Relaxed surfaces of GaZr3 (Pm-3m)

Miller indices refer to the conventional cell with roughly a = 4.3 Å. A slab's termination, or an adsorbate's site, needn't be the most stable one. Unless it was free, the lattice is the bulk crystal's, which may come from another functional.

A (100) slab (4 Ga and 12 Zr atoms), relaxed in PBEsol with the first 8 atoms held:
16
Lattice="4.2933 0 0 0 4.2933 0 0 0 30.0267" pbc="T T F"
Ga 0 0 11.793
Zr 2.147 2.147 11.793
Zr 2.147 0 13.94
Zr 0 2.147 13.94
Ga 0 0 16.087
Zr 2.147 2.147 16.087
Zr 2.147 0 18.233
Zr 0 2.147 18.233
Zr 2.147 2.147 7.462
Ga 0 0 7.622
Zr 2.147 0 9.611
Zr 0 2.147 9.611
Ga 0 0 20.427
Zr 2.147 2.147 20.398
Zr 2.147 0 22.465
Zr 0 2.147 22.465

A (111) slab (6 Ga and 18 Zr atoms), relaxed in PBEsol:
24
Lattice="6.0717 0 0 3.0359 5.2583 0 0 0 27.3938" pbc="T T F"
Ga 0 0 7.524
Zr 4.603 2.658 7.566
Zr 7.54 2.658 7.566
Zr 6.072 5.201 7.566
Zr 1.537 0.888 9.993
Zr 4.534 0.888 9.993
Zr 3.036 3.483 9.993
Ga 6.072 3.506 9.958
Zr 6.072 1.747 12.47
Ga 3.036 1.753 12.456
Zr 4.548 4.385 12.47
Zr 7.595 4.385 12.47
Ga 0 0 14.938
Zr 3.036 0.006 14.924
Zr 1.523 2.626 14.924
Zr 4.548 2.626 14.924
Zr 1.499 0.865 17.401
Zr 4.573 0.865 17.401
Zr 3.036 3.528 17.401
Ga 6.072 3.506 17.436
Zr 6.072 1.81 19.828
Zr 4.603 4.353 19.828
Zr 7.54 4.353 19.828
Ga 3.036 1.753 19.87

A (211) slab (7 Ga and 21 Zr atoms), relaxed in PBEsol with the first 12 atoms held:
28
Lattice="6.0717 0 0 0 7.4363 0 0 0 26.3929" pbc="T T F"
Ga 0 2.479 11.006
Zr 3.036 2.479 11.006
Zr 1.518 4.958 11.882
Zr 4.554 4.958 11.882
Zr 0 0 12.758
Ga 3.036 0 12.758
Zr 1.518 2.479 13.635
Zr 4.554 2.479 13.635
Ga 0 4.958 14.511
Zr 3.036 4.958 14.511
Zr 1.518 0 15.387
Zr 4.554 0 15.387
Zr 3.036 7.245 7.638
Ga 0 0.103 7.706
Zr 1.509 2.483 8.408
Zr 4.563 2.483 8.408
Zr 0 4.931 9.194
Ga 3.036 4.927 9.24
Zr 1.545 7.413 10.161
Zr 4.527 7.413 10.161
Zr 0 2.541 16.191
Ga 3.036 2.461 16.274
Zr 1.492 4.956 17.102
Zr 4.58 4.956 17.102
Ga 0 0.039 18.006
Zr 3.036 0.062 18.06
Zr 1.538 2.391 18.703
Zr 4.533 2.391 18.703

A (110) slab (10 Ga and 30 Zr atoms), relaxed in PBEsol:
40
Lattice="6.0717 0 0 0 8.5867 0 0 0 30.1793" pbc="T T F"
Ga 0 0 7.694
Zr 3.036 0 7.651
Zr 1.571 2.145 9.001
Zr 4.5 2.145 9.001
Zr 1.571 6.442 9.001
Zr 4.5 6.442 9.001
Ga 3.036 0 10.506
Ga 3.036 4.293 10.497
Zr 0 0 10.571
Zr 0 4.293 10.622
Zr 1.519 2.17 12.053
Zr 4.553 2.17 12.053
Zr 1.519 6.417 12.053
Zr 4.553 6.417 12.053
Ga 0 0 13.553
Zr 3.036 0 13.568
Ga 0 4.293 13.573
Zr 3.036 4.293 13.623
Zr 1.518 2.147 15.09
Zr 4.554 2.147 15.09
Zr 1.518 6.44 15.09
Zr 4.554 6.44 15.09
Zr 0 0 16.557
Ga 3.036 0 16.606
Zr 0 4.293 16.611
Ga 3.036 4.293 16.626
Zr 1.517 2.124 18.127
Zr 4.555 2.124 18.127
Zr 1.517 6.463 18.127
Zr 4.555 6.463 18.127
Zr 3.036 0 19.558
Zr 3.036 4.293 19.608
Ga 0 0 19.682
Ga 0 4.293 19.673
Zr 1.465 2.149 21.178
Zr 4.607 2.149 21.178
Zr 1.465 6.438 21.178
Zr 4.607 6.438 21.178
Zr 0 4.293 22.528
Ga 3.036 4.293 22.485
